Relaxed point defects in BaTa6O16 (Amm2)

Each is one defect in a periodic cell, named by the atoms that it adds and removes. Nearby atoms may have rearranged, and its site needn't be the most stable one. Unless it was free, the lattice is the bulk crystal's, which may come from another functional.

O in place of one Ta atom (Ba3O49Ta17, charge -5), loosely relaxed in r2SCAN:
69
Lattice="-3.8817 -5.1418 7.5622 -3.8817 5.1418 7.5622 -11.6452 0 0" pbc="T T T"
O -11.623 -0.002 2.781
O -3.828 -0.003 2.801
O -7.762 -0.01 2.912
Ta -5.809 -0.005 2.876
Ta -1.904 -0.002 2.9
Ta -9.67 -0.003 3.101
O -9.774 -1.41 4.339
O -9.768 1.405 4.337
O -13.516 -1.256 4.451
O -5.739 -1.25 4.482
O -5.739 1.245 4.481
O -13.519 1.251 4.452
Ta -5.806 -3.226 4.918
Ta -5.809 3.22 4.919
Ta -13.578 -3.233 5.002
Ta -9.689 -3.217 4.996
Ta -13.58 3.228 5.002
Ta -9.689 3.213 4.996
O -11.672 -3.389 5.183
O -7.731 -3.315 5.206
O -7.732 3.313 5.209
O -11.673 3.383 5.182
O -3.865 -3.358 5.29
O -3.868 3.353 5.292
O -7.671 -0.004 6.137
Ta -5.933 -0.003 6.137
Ta -13.582 -0.003 6.161
O -3.777 -0.005 6.183
O -11.66 -0.004 6.441
O -13.57 -2.093 6.748
O -13.569 2.087 6.747
O -9.74 -2.633 6.848
O -5.78 -2.073 6.767
O -5.78 2.066 6.766
O -9.743 2.623 6.844
O -10.499 -0.003 7.299
Ba -15.478 -5.136 7.56
Ba -11.578 5.137 7.564
O -13.664 -0.003 8.228
O -5.852 -0.003 8.276
Ta -9.767 -1.726 8.564
Ta -9.766 1.72 8.561
O -7.761 -2.231 8.652
O -7.762 2.22 8.652
O -15.549 -2.052 8.778
Ta -13.635 -1.925 8.849
O -11.649 -1.921 8.794
Ta -5.913 -1.933 8.755
Ta -13.636 1.919 8.849
O -11.649 1.922 8.793
Ta -5.915 1.931 8.753
O -15.55 2.043 8.778
O -8.973 -0.003 8.876
O -13.534 -3.85 9.011
O -5.772 -3.878 8.971
O -13.541 3.845 9.008
O -5.772 3.875 8.968
O -9.755 -3.78 9.136
O -9.75 3.777 9.129
O -9.695 -1.627 10.688
O -5.904 -1.571 10.708
O -13.598 -1.415 10.675
O -13.596 1.411 10.675
O -9.692 1.624 10.687
O -5.902 1.569 10.707
O -13.565 -0.002 13.164
O -9.704 -0.001 13.246
O -17.458 -0.003 13.266
Ba -11.705 0.015 15.083

O in place of one Ta atom (Ba3O49Ta17, charge -2, atomic moments summing to 0.9 μB), loosely relaxed in r2SCAN:
69
Lattice="-3.8817 -5.1418 7.5622 -3.8817 5.1418 7.5622 -11.6452 0 0" pbc="T T T"
O -11.618 -0.145 2.807
O -3.86 -0.091 2.881
Ta -1.917 -0.007 2.928
O -7.817 -0.345 2.968
Ta -5.811 -0.089 2.988
Ta -9.667 0.072 2.962
O -9.652 1.427 4.235
O -13.605 1.268 4.436
O -13.552 -1.228 4.494
O -5.897 1.229 4.512
O -5.803 -1.282 4.573
O -9.984 -1.209 4.704
Ta -5.771 -3.262 4.967
Ta -13.548 -3.204 5.034
Ta -9.662 3.172 5.035
Ta -5.805 3.194 5.015
Ta -13.567 3.261 5.024
Ta -9.652 -3.307 5.122
O -7.722 -3.313 5.181
O -11.643 3.342 5.22
O -11.658 -3.343 5.323
O -7.732 3.367 5.252
O -3.843 -3.306 5.365
O -3.873 3.322 5.363
O -11.457 0.245 5.731
O -10.594 -0.663 5.935
Ta -13.799 0.033 6.162
O -7.853 -0.044 6.182
Ta -6.115 -0.02 6.199
O -3.915 0.025 6.153
O -13.532 2.029 6.726
O -5.865 -2.101 6.836
O -13.547 -1.953 6.756
O -5.87 2.039 6.796
O -9.699 2.502 6.85
O -9.615 -2.745 6.977
Ba -15.514 -5.049 7.543
Ba -11.55 -5.12 7.566
Ba -7.798 -5.018 7.577
O -13.561 0.057 8.201
O -5.845 -0.003 8.28
O -9.693 -0.033 8.358
O -11.611 -1.973 8.719
Ta -9.625 1.845 8.678
O -15.5 1.981 8.737
O -15.478 -2.056 8.76
O -7.725 -2.111 8.819
Ta -9.619 -1.88 8.782
Ta -5.746 -1.895 8.812
Ta -5.764 1.941 8.799
Ta -13.51 2.015 8.842
O -11.612 1.978 8.786
O -7.727 1.976 8.789
O -13.576 3.92 8.844
Ta -13.494 -1.81 8.882
O -5.828 3.872 8.949
O -13.495 -3.807 9.077
O -5.782 -3.845 9.066
O -9.676 3.836 9.069
O -9.822 -3.842 9.283
O -5.832 -1.513 10.746
O -13.545 -1.339 10.693
O -9.616 1.574 10.721
O -13.596 1.808 10.742
O -9.644 -1.577 10.757
O -5.797 1.607 10.751
O -13.566 -0.014 13.168
O -17.45 0.009 13.272
O -9.696 0.001 13.272

O in place of one Ta atom (Ba3O49Ta17, charge -4, atomic moments summing to 0.9 μB), loosely relaxed in r2SCAN:
69
Lattice="-3.8817 -5.1418 7.5622 -3.8817 5.1418 7.5622 -11.6452 0 0" pbc="T T T"
O -11.621 -0.011 2.819
O -3.823 -0.087 2.861
O -7.74 0.009 2.898
Ta -1.904 -0.003 2.943
Ta -5.787 -0.013 2.97
Ta -9.658 -0.001 3.129
O -9.724 1.414 4.35
O -9.726 -1.412 4.364
O -13.53 -1.263 4.479
O -5.78 -1.27 4.525
O -13.58 1.265 4.456
O -5.753 1.263 4.515
Ta -5.789 -3.249 4.946
Ta -5.794 3.243 4.943
Ta -13.559 -3.238 5.037
Ta -9.662 -3.235 5
Ta -13.57 3.239 5.043
Ta -9.677 3.229 5.012
O -7.714 -3.343 5.204
O -7.714 3.339 5.208
O -3.864 -3.378 5.282
O -11.644 -3.341 5.258
O -11.65 3.332 5.26
O -3.867 3.386 5.3
O -3.803 -0.014 6.147
Ta -13.64 -0.009 6.178
O -7.706 -0.001 6.154
Ta -5.966 -0.001 6.191
O -11.584 0.656 6.161
O -11.58 -0.676 6.26
O -13.661 -2.144 6.783
O -5.806 -2.094 6.813
O -13.654 2.11 6.776
O -5.807 2.081 6.804
O -9.626 -2.661 6.894
O -9.622 2.627 6.88
Ba -7.823 5.11 7.526
Ba -15.473 -5.105 7.587
Ba -11.552 -5.066 7.605
O -13.509 -0.01 8.186
O -9.691 -0.002 8.297
O -5.778 0.003 8.273
Ta -9.656 -1.868 8.641
Ta -9.658 1.867 8.642
O -11.607 -2.062 8.731
O -11.608 1.991 8.73
O -15.506 -2.023 8.833
O -7.723 -1.968 8.794
Ta -5.79 -1.91 8.808
Ta -13.533 1.949 8.846
Ta -5.781 1.928 8.801
O -15.5 1.997 8.824
O -7.724 2.017 8.79
Ta -13.539 -1.943 8.86
O -13.553 -3.854 9.049
O -5.832 -3.854 9.018
O -13.532 3.852 9.029
O -5.782 3.864 8.981
O -9.707 3.832 9.141
O -9.624 -3.828 9.18
O -9.665 -1.562 10.7
O -13.533 -1.411 10.682
O -13.54 1.417 10.679
O -9.655 1.568 10.698
O -5.829 1.553 10.745
O -5.827 -1.538 10.754
O -13.574 -0.005 13.176
O -17.424 0 13.304
O -9.697 0.001 13.28

Ba in place of one O atom (Ba4O47Ta18, charge +2), loosely relaxed in r2SCAN:
69
Lattice="-3.8817 -5.1418 7.5622 -3.8817 5.1418 7.5622 -11.6452 0 0" pbc="T T T"
Ba -3.799 0.013 0.028
Ba -11.646 0.027 0.116
O -7.734 -0.021 2.838
Ta -5.804 -0.012 2.82
O -3.879 -0.011 2.817
O -11.624 0.023 2.911
Ta -9.681 -0.004 2.978
Ta -1.922 0.002 3.008
O -13.632 -1.27 4.526
O -9.654 -1.258 4.503
O -5.814 -1.159 4.485
O -5.78 1.155 4.475
O -13.654 1.275 4.521
O -9.634 1.262 4.496
Ta -5.745 -2.93 5.038
Ta -5.758 2.924 5.027
Ta -13.606 -3.25 5.11
Ta -9.759 -3.21 5.102
Ta -9.794 3.206 5.094
Ta -13.643 3.256 5.107
O -7.594 -3.505 5.32
O -11.662 -3.341 5.307
O -11.677 3.309 5.287
O -7.568 3.53 5.314
O -3.986 -3.53 5.443
O -4 3.541 5.444
O -11.634 0 6.133
O -7.749 -0.011 6.135
Ta -13.616 0.009 6.209
Ta -9.716 0.007 6.176
O -3.878 -0.023 6.168
Ta -5.845 0.003 6.302
O -13.612 -2.077 6.801
O -9.666 -2.065 6.77
O -5.798 -1.992 6.831
O -5.795 1.982 6.824
O -13.63 2.074 6.797
O -9.661 2.066 6.762
Ba -11.661 5.127 7.569
O -9.651 0.001 8.249
O -13.567 -0.001 8.276
O -5.848 -0.002 8.333
O -7.73 -2.073 8.747
O -7.728 2.033 8.749
O -15.531 -2.014 8.845
Ta -13.614 -1.96 8.818
Ta -9.625 -1.942 8.785
Ta -9.631 1.948 8.792
O -15.535 1.954 8.84
Ta -13.626 1.962 8.828
O -11.62 1.953 8.836
O -9.715 -3.871 8.938
O -11.618 -1.926 8.852
Ta -5.808 -1.901 8.943
Ta -5.813 1.914 8.947
O -9.686 3.88 8.909
O -13.551 -3.864 9.024
O -13.584 3.87 9.016
O -5.801 -3.845 9.075
O -5.786 3.849 9.064
O -9.553 -1.665 10.749
Ba -11.567 0.025 10.717
O -9.545 1.687 10.75
O -13.631 -1.601 10.781
O -5.918 -1.528 10.826
O -5.891 1.541 10.831
O -13.635 1.622 10.783
O -17.461 -0.005 13.342
O -13.565 -0.015 13.259

Ba in place of one O atom (Ba4O47Ta18, charge +4), loosely relaxed in r2SCAN:
69
Lattice="-3.8817 -5.1418 7.5622 -3.8817 5.1418 7.5622 -11.6452 0 0" pbc="T T T"
Ba -3.787 0.021 0.037
Ba -11.657 0.026 0.13
O -7.74 -0.064 2.817
O -3.882 -0.056 2.828
Ta -5.789 -0.02 2.832
O -11.622 -0.043 2.913
Ta -9.664 -0.003 2.994
Ta -1.905 -0.004 3.025
O -13.66 -1.282 4.54
O -9.658 -1.259 4.522
O -5.835 -1.142 4.505
O -5.845 1.156 4.474
O -13.665 1.279 4.527
O -9.656 1.261 4.505
Ta -5.75 -2.902 5.034
Ta -5.753 2.908 5.028
Ta -13.677 -3.256 5.09
Ta -9.841 -3.2 5.083
Ta -9.843 3.207 5.085
Ta -13.681 3.258 5.098
O -7.513 -3.552 5.319
O -11.685 -3.304 5.296
O -11.686 3.308 5.304
O -7.508 3.562 5.321
O -3.981 -3.537 5.437
O -3.981 3.538 5.451
O -11.649 -0.001 6.122
Ta -13.665 -0.002 6.221
Ta -9.766 0 6.186
O -7.772 -0.002 6.159
O -3.893 0 6.155
Ta -5.896 0.002 6.315
O -13.623 -2.088 6.809
O -9.681 -2.082 6.774
O -5.771 -1.986 6.835
O -5.769 1.98 6.826
O -13.621 2.076 6.798
O -9.678 2.069 6.758
Ba -11.662 -5.11 7.58
O -13.554 -0.001 8.287
O -9.695 0.002 8.281
O -5.863 0 8.346
O -7.709 -2.089 8.682
O -7.709 2.067 8.681
O -15.518 -2.005 8.825
Ta -13.572 -1.971 8.806
Ta -9.565 -1.945 8.797
O -15.512 1.971 8.825
Ta -13.563 1.991 8.797
O -11.616 1.956 8.844
Ta -9.56 1.961 8.783
O -11.614 -1.963 8.852
Ta -5.761 -1.903 8.95
Ta -5.75 1.918 8.94
O -9.697 3.878 8.906
O -13.577 -3.866 9.048
O -9.698 -3.862 8.978
O -13.589 3.878 9.004
O -5.796 -3.835 9.118
O -5.79 3.84 9.08
Ba -11.57 0.008 10.7
O -9.537 1.685 10.745
O -13.623 -1.613 10.789
O -9.522 -1.638 10.753
O -5.925 -1.514 10.827
O -5.923 1.526 10.819
O -13.616 1.634 10.784
O -13.556 0.002 13.204
O -17.452 0.001 13.312

Ta in place of one O atom (Ba3O47Ta19, charge +1), loosely relaxed in r2SCAN:
69
Lattice="-3.8817 -5.1418 7.5622 -3.8817 5.1418 7.5622 -11.6452 0 0" pbc="T T T"
O -3.907 -0.092 2.755
Ta -5.825 -0.004 2.944
Ta -2.026 -0.02 2.904
O -11.651 0.135 2.889
O -7.734 0.323 2.934
Ta -9.599 0.086 3.016
O -9.581 -1.308 4.424
O -5.849 -1.261 4.456
O -13.58 -1.224 4.476
O -13.761 1.281 4.461
O -5.678 1.257 4.476
Ta -11.505 1.248 4.584
Ta -13.575 -3.193 5.025
Ta -9.689 -3.246 5.017
Ta -5.815 -3.239 5.022
Ta -5.785 3.231 5.028
Ta -13.676 3.309 5.033
Ta -9.572 3.269 5.023
O -11.639 3.228 5.146
O -7.755 -3.36 5.322
O -11.645 -3.268 5.292
O -3.881 -3.312 5.313
O -7.697 3.245 5.348
O -3.895 3.363 5.433
O -7.732 0.016 6.01
O -11.636 -0.083 6.083
O -3.897 -0.097 6.149
Ta -9.586 -0.1 6.178
Ta -13.668 0.016 6.209
Ta -5.803 0.022 6.164
O -9.699 2.001 6.677
O -9.679 -2.099 6.772
O -13.617 -2.046 6.779
O -5.815 -2.048 6.779
O -13.556 2.05 6.752
O -5.802 2.007 6.762
Ba -7.773 5.098 7.54
Ba -15.516 -5.069 7.591
Ba -11.652 -5.08 7.587
O -13.581 0 8.225
O -9.698 -0.018 8.24
O -5.874 0.002 8.22
O -11.631 -2.053 8.717
O -15.534 1.928 8.728
O -11.651 1.944 8.699
O -7.779 2.075 8.699
O -7.763 -2.002 8.77
Ta -13.578 -1.919 8.822
Ta -9.711 -1.933 8.84
Ta -5.844 -1.898 8.813
Ta -9.721 1.892 8.825
Ta -5.828 1.911 8.831
O -15.532 -1.996 8.882
Ta -13.594 1.944 8.869
O -9.652 -3.864 8.995
O -13.592 -3.849 8.971
O -5.848 -3.842 9.026
O -9.833 3.83 9.041
O -5.756 3.843 8.997
O -13.616 3.842 9.113
O -13.417 -1.561 10.732
O -13.581 1.475 10.74
O -9.685 1.54 10.725
O -5.851 1.566 10.739
O -9.685 -1.549 10.75
O -5.9 -1.521 10.756
O -9.699 0.001 13.247
O -17.441 0.027 13.253
O -13.641 -0.016 13.28

Ta in place of one O atom (Ba3O47Ta19, charge +3), loosely relaxed in r2SCAN:
69
Lattice="-3.8817 -5.1418 7.5622 -3.8817 5.1418 7.5622 -11.6452 0 0" pbc="T T T"
O -11.648 0.205 2.779
O -3.893 0.186 2.772
Ta -2.052 -0.068 2.897
Ta -9.578 0.152 2.938
O -7.718 0.303 2.904
Ta -5.82 0.023 2.953
Ta -11.485 1.456 4.347
O -9.615 -1.245 4.405
O -13.592 -1.234 4.473
O -5.835 -1.228 4.46
O -13.605 1.268 4.468
O -5.729 1.281 4.487
Ta -13.561 -3.24 4.998
Ta -9.689 -3.231 4.989
Ta -5.771 3.24 4.975
Ta -5.807 -3.232 5.086
Ta -13.704 3.314 5.059
Ta -9.553 3.195 5.18
O -11.635 3.306 5.185
O -7.684 3.279 5.165
O -11.635 -3.299 5.3
O -3.863 -3.279 5.335
O -7.776 -3.272 5.399
O -3.899 3.324 5.447
O -11.647 0.239 5.858
O -7.779 0.099 5.992
O -3.892 0.041 6.076
Ta -9.635 -0.071 6.157
Ta -13.715 0.012 6.245
Ta -5.857 0.031 6.167
O -13.553 -1.99 6.792
O -9.818 -2.005 6.768
O -5.788 -1.997 6.782
O -5.86 2.027 6.782
O -13.565 2.073 6.763
O -9.582 2.119 6.76
Ba -11.61 4.914 7.541
Ba -3.897 5.022 7.589
O -13.588 -0.012 8.228
O -9.778 0.014 8.191
O -5.806 -0.016 8.21
O -13.529 -3.955 8.658
O -15.505 2.041 8.715
O -11.611 2.057 8.66
Ta -13.617 -2.05 8.752
Ta -9.791 -1.921 8.837
O -7.794 -1.931 8.763
Ta -5.895 -1.939 8.831
O -7.753 1.947 8.797
Ta -5.761 1.853 8.819
O -9.762 -3.828 8.931
Ta -13.52 1.927 8.867
Ta -9.648 1.862 8.932
O -5.813 -3.847 8.968
O -15.499 -1.908 9.035
O -5.864 3.812 9.05
O -11.722 -1.818 9.117
O -9.686 3.819 9.123
O -13.573 3.821 9.194
O -9.553 -1.508 10.732
O -13.536 1.431 10.737
O -5.791 1.506 10.745
O -5.911 -1.588 10.774
O -9.744 1.521 10.793
O -13.704 -2.766 10.915
O -17.465 0.012 13.25
O -13.578 -0.028 13.217
O -9.704 0.018 13.246
Ba -11.653 0.016 15.098

Ta in place of one O atom (Ba3O47Ta19, charge +5), loosely relaxed in r2SCAN:
69
Lattice="-3.8817 -5.1418 7.5622 -3.8817 5.1418 7.5622 -11.6452 0 0" pbc="T T T"
Ba -7.779 -0.006 0.015
O -7.794 -0.1 2.813
O -3.826 -0.102 2.818
Ta -5.802 -0.005 2.907
Ta -9.625 0.118 2.972
Ta -1.991 0.14 2.961
Ta -11.652 -2.148 3.158
O -5.815 -1.277 4.425
O -13.346 -1.242 4.417
O -9.968 -1.243 4.41
O -5.821 1.248 4.443
O -13.475 1.286 4.506
O -9.821 1.29 4.481
Ta -5.829 -3.267 4.933
O -11.651 -3.127 5.016
Ta -5.832 3.239 4.957
Ta -13.579 3.274 4.953
Ta -9.718 3.251 5.048
Ta -9.607 -3.251 5.121
Ta -13.696 -3.248 5.1
O -3.868 3.348 5.224
O -7.74 -3.279 5.294
O -3.916 -3.292 5.284
O -7.776 3.334 5.31
O -11.651 3.369 5.346
O -7.78 0.052 6.028
Ta -5.82 -0.08 6.097
O -3.863 0.061 6.075
Ta -13.561 -0.047 6.166
Ta -9.721 0.01 6.183
O -11.656 0.122 6.203
O -13.586 -2.041 6.723
O -9.721 -2.025 6.717
O -5.815 -2.027 6.726
O -9.685 2.053 6.788
O -13.652 2.157 6.841
O -5.772 2.167 6.815
Ba -3.91 5.057 7.443
Ba -7.715 5.111 7.544
O -13.52 -0.022 8.229
O -9.684 -0.001 8.229
O -5.912 -0.011 8.182
O -11.664 -2.158 8.698
O -7.758 -2.159 8.706
O -15.522 -1.916 8.707
Ta -5.906 1.848 8.703
Ta -13.491 1.855 8.726
Ta -9.716 -1.926 8.824
Ta -5.825 -1.913 8.772
Ta -9.694 1.933 8.796
O -11.656 2.155 8.843
Ta -13.604 -1.91 8.879
O -7.74 2.156 8.853
O -13.773 -3.884 9.028
O -9.697 -3.872 9.026
O -5.634 -3.881 9.01
O -15.53 1.831 9.024
O -9.696 3.858 8.989
O -13.996 3.759 9.302
O -5.418 3.762 9.304
O -13.568 -1.535 10.75
O -9.738 -1.51 10.69
O -5.815 -1.514 10.69
O -9.711 1.48 10.684
O -13.731 1.703 10.781
O -5.683 1.709 10.768
O -9.717 0.004 13.176
O -17.436 0.058 13.244
O -13.611 0.06 13.307

Ta in place of one O atom (Ba3O47Ta19, charge +7), loosely relaxed in r2SCAN:
69
Lattice="-3.8817 -5.1418 7.5622 -3.8817 5.1418 7.5622 -11.6452 0 0" pbc="T T T"
O -1.265 -1.303 1.965
O -3.849 -0.173 2.807
O -7.747 -0.122 2.794
Ta -5.796 0.047 2.886
Ta -9.521 0.085 2.975
Ta -2.097 0.134 3.015
O -5.809 -1.336 4.346
O -10.207 -1.183 4.372
O -9.823 1.283 4.447
O -13.205 -1.195 4.457
O -5.804 1.213 4.505
O -13.493 1.295 4.53
Ta -5.823 3.223 4.94
Ta -13.575 3.301 4.939
O -11.65 -3.275 4.993
Ta -9.711 3.244 5.031
Ta -13.74 -3.245 5.137
O -3.862 3.343 5.148
Ta -9.568 -3.271 5.173
O -7.728 -3.226 5.241
O -3.931 -3.244 5.219
O -7.773 3.305 5.278
O -11.642 3.399 5.344
Ta -5.835 -0.272 6.034
O -7.787 0.012 5.993
O -3.875 0.055 6.093
Ta -13.563 -0.07 6.177
Ta -9.753 0.028 6.17
O -11.675 0.22 6.264
O -13.58 -2.053 6.721
O -5.819 -2.112 6.71
O -9.75 -2.013 6.679
O -9.66 2.059 6.769
O -13.69 2.292 6.887
O -5.717 2.644 7.001
Ba -3.949 5.025 7.437
Ba -7.673 5.023 7.514
O -5.928 0.036 8.085
O -13.502 -0.007 8.229
O -9.688 0.009 8.201
O -11.683 -2.184 8.681
O -7.766 -2.098 8.69
O -15.534 -1.903 8.662
Ta -13.447 1.87 8.696
Ta -5.898 1.858 8.669
Ta -9.777 -1.893 8.821
Ta -5.875 -1.9 8.791
Ta -9.667 1.956 8.769
O -11.641 2.2 8.83
Ta -13.657 -1.909 8.895
O -7.713 2.187 8.883
O -9.657 -3.856 9.011
O -9.687 3.871 9.003
O -13.813 -3.905 9.094
O -5.654 -3.865 9.101
O -15.519 1.656 9.121
O -14.116 3.758 9.402
O -9.722 1.381 10.612
O -13.59 -1.509 10.743
O -9.765 -1.519 10.674
O -5.778 -1.464 10.674
O -13.695 1.695 10.808
O -5.696 1.734 10.78
Ta -15.507 2.697 10.762
Ta -9.716 1.805 12.4
O -9.717 0.002 13.108
O -17.479 0.076 13.257
O -13.557 0.063 13.332
Ba -15.536 0 15.096

Ta in place of one O atom (Ba3O47Ta19, charge -1), loosely relaxed in r2SCAN:
69
Lattice="-3.8817 -5.1418 7.5622 -3.8817 5.1418 7.5622 -11.6452 0 0" pbc="T T T"
Ba -7.745 0.004 0.049
Ba -11.652 0.023 0.055
Ba -3.874 -0.012 0.078
O -11.649 0.037 2.844
O -7.77 0.029 2.804
O -3.892 0.024 2.846
Ta -9.701 0.003 2.94
Ta -5.826 0.007 2.977
Ta -1.94 0.004 2.971
O -9.682 -1.274 4.446
O -13.608 -1.271 4.471
O -5.874 -1.257 4.46
O -13.608 1.272 4.483
O -9.686 1.274 4.455
O -5.875 1.255 4.484
Ta -9.705 3.242 5.046
Ta -13.547 -3.247 5.083
Ta -9.708 -3.235 5.053
Ta -5.688 -3.166 5.109
Ta -13.542 3.246 5.088
Ta -5.681 3.176 5.115
O -7.743 -3.498 5.295
O -11.623 -3.343 5.292
O -11.627 3.322 5.319
O -7.747 3.471 5.275
O -3.847 -3.509 5.356
O -3.841 3.508 5.374
O -11.653 -0.015 6.068
Ta -9.707 0.012 6.148
O -7.775 -0.025 6.089
O -3.9 -0.02 6.077
Ta -13.601 0.003 6.176
Ta -5.839 0.005 6.221
O -9.677 -2.069 6.739
O -9.655 2.056 6.737
O -13.608 -2.052 6.761
O -5.839 -2.013 6.824
O -13.614 2.036 6.769
O -5.845 1.997 6.831
O -13.607 -0.002 8.216
O -9.729 0.004 8.175
O -5.84 -0.002 8.273
O -11.662 -1.988 8.744
O -11.656 1.991 8.729
O -15.539 -2.012 8.798
O -7.778 -1.974 8.846
Ta -13.603 -1.906 8.84
Ta -9.713 -1.913 8.793
Ta -13.591 1.909 8.848
Ta -9.705 1.928 8.797
O -15.531 1.974 8.83
Ta -5.834 -1.899 8.892
Ta -5.823 1.905 8.896
O -7.774 1.982 8.854
O -13.586 -3.841 9.007
O -9.704 -3.834 9.017
O -5.844 -3.838 9.036
O -13.599 3.842 9.019
O -9.708 3.848 9.023
O -5.822 3.841 9.047
O -13.575 -1.506 10.739
O -9.824 -1.462 10.691
O -13.54 1.5 10.744
O -9.834 1.475 10.685
O -5.796 -1.532 10.798
O -5.816 1.524 10.793
Ta -10.885 -0.002 11.698
O -13.607 -0.005 13.31
O -17.389 -0.002 13.351

Ta in place of one O atom (Ba3O47Ta19, charge +4, atomic moments summing to 0.8 μB), loosely relaxed in r2SCAN:
69
Lattice="-3.8817 -5.1418 7.5622 -3.8817 5.1418 7.5622 -11.6452 0 0" pbc="T T T"
O -3.885 0.229 2.809
Ta -2.062 -0.073 2.881
Ta -5.805 0.01 2.948
Ta -9.545 0.125 2.931
O -11.646 0.273 2.861
O -7.718 0.279 2.96
O -9.608 -1.301 4.392
Ta -11.463 1.428 4.438
O -13.588 -1.221 4.477
O -5.826 -1.238 4.454
O -13.532 1.277 4.469
O -5.735 1.275 4.486
Ta -9.695 -3.233 4.944
Ta -13.562 -3.22 4.971
Ta -5.754 3.226 4.992
Ta -13.734 3.355 5.038
Ta -5.802 -3.243 5.065
O -11.659 3.283 5.133
Ta -9.51 3.25 5.179
O -7.67 3.327 5.189
O -11.635 -3.31 5.269
O -7.778 -3.295 5.349
O -3.855 -3.285 5.318
O -3.9 3.325 5.497
O -11.631 0.196 5.924
O -7.781 0.083 5.984
O -3.894 0.042 6.067
Ta -9.621 -0.167 6.157
Ta -13.72 0.02 6.244
Ta -5.857 0.014 6.157
O -9.636 2.113 6.685
O -9.814 -2.059 6.782
O -13.559 -1.998 6.799
O -5.793 -2.017 6.777
O -5.866 2.014 6.766
O -13.561 2.065 6.753
Ba -7.771 -5.008 7.542
Ba -11.62 4.907 7.538
Ba -15.53 5.078 7.592
O -13.597 -0.008 8.227
O -9.76 0.007 8.183
O -5.812 -0.018 8.203
O -13.509 -3.953 8.702
Ta -13.63 -2.043 8.743
O -7.804 -1.978 8.739
O -7.761 1.985 8.743
O -15.51 2.058 8.7
O -11.613 2.1 8.656
Ta -5.911 -1.931 8.832
Ta -13.524 1.916 8.847
Ta -5.764 1.855 8.793
Ta -9.814 -1.917 8.869
Ta -9.646 1.861 8.915
O -9.804 -3.826 8.965
O -5.791 -3.841 8.991
O -5.852 3.831 9.037
O -15.499 -1.907 9.051
O -9.665 3.832 9.109
O -11.737 -1.795 9.156
O -13.601 3.825 9.208
O -9.526 -1.519 10.747
O -13.54 1.38 10.71
O -5.813 1.523 10.723
O -5.99 -1.547 10.766
O -9.725 1.513 10.765
O -13.714 -2.809 10.983
O -17.455 0.016 13.242
O -13.585 -0.04 13.229
O -9.691 0.018 13.242

Ta in place of one O atom (Ba3O47Ta19, charge +6, atomic moments summing to 0.7 μB), loosely relaxed in r2SCAN:
69
Lattice="-3.8817 -5.1418 7.5622 -3.8817 5.1418 7.5622 -11.6452 0 0" pbc="T T T"
O -3.842 -0.092 2.826
O -7.765 -0.047 2.799
Ta -5.8 0.04 2.893
Ta -9.56 0.104 2.973
Ta -2.059 0.139 2.984
O -5.815 -1.33 4.358
O -13.284 -1.209 4.442
O -10.015 -1.225 4.408
O -5.806 1.213 4.506
O -13.464 1.289 4.517
O -9.842 1.278 4.466
O -11.645 -3.17 5.025
Ta -9.719 3.245 5.031
Ta -5.829 3.215 4.951
Ta -13.572 3.282 4.953
Ta -13.712 -3.25 5.117
Ta -9.583 -3.265 5.144
O -3.923 -3.273 5.232
O -3.859 3.337 5.169
O -7.728 -3.264 5.261
O -7.781 3.309 5.271
O -11.646 3.385 5.36
O -7.765 0.043 6.031
Ta -5.82 -0.248 6.053
O -3.872 0.064 6.095
Ta -13.559 -0.047 6.174
Ta -9.725 0.01 6.176
O -11.655 0.15 6.238
O -5.818 -2.1 6.71
O -13.596 -2.041 6.722
O -9.717 -2.025 6.704
O -9.666 2.057 6.779
O -13.671 2.201 6.86
O -5.751 2.559 6.956
Ba -3.948 5.015 7.431
Ba -7.681 5.023 7.515
O -5.901 0.019 8.108
O -13.498 -0.016 8.238
O -9.696 0 8.215
O -11.682 -2.197 8.68
O -7.765 -2.102 8.707
O -15.538 -1.896 8.676
Ta -13.472 1.856 8.721
Ta -5.893 1.864 8.683
Ta -9.786 -1.91 8.819
Ta -5.885 -1.896 8.795
Ta -9.68 1.94 8.777
O -11.652 2.197 8.835
Ta -13.67 -1.915 8.875
O -7.731 2.159 8.885
O -9.654 -3.868 9.002
O -9.688 3.865 9.022
O -13.815 -3.899 9.06
O -5.64 -3.863 9.06
O -15.523 1.781 9.063
O -14.05 3.769 9.355
O -5.311 3.8 9.423
O -9.733 1.39 10.632
O -13.593 -1.532 10.739
O -9.761 -1.535 10.678
O -5.782 -1.492 10.686
O -13.723 1.698 10.796
O -5.673 1.727 10.781
Ta -15.516 2.882 10.756
Ta -9.712 1.81 12.424
O -9.716 -0.009 13.123
O -17.458 0.063 13.257
O -13.581 0.053 13.316
Ba -15.536 0.008 15.111
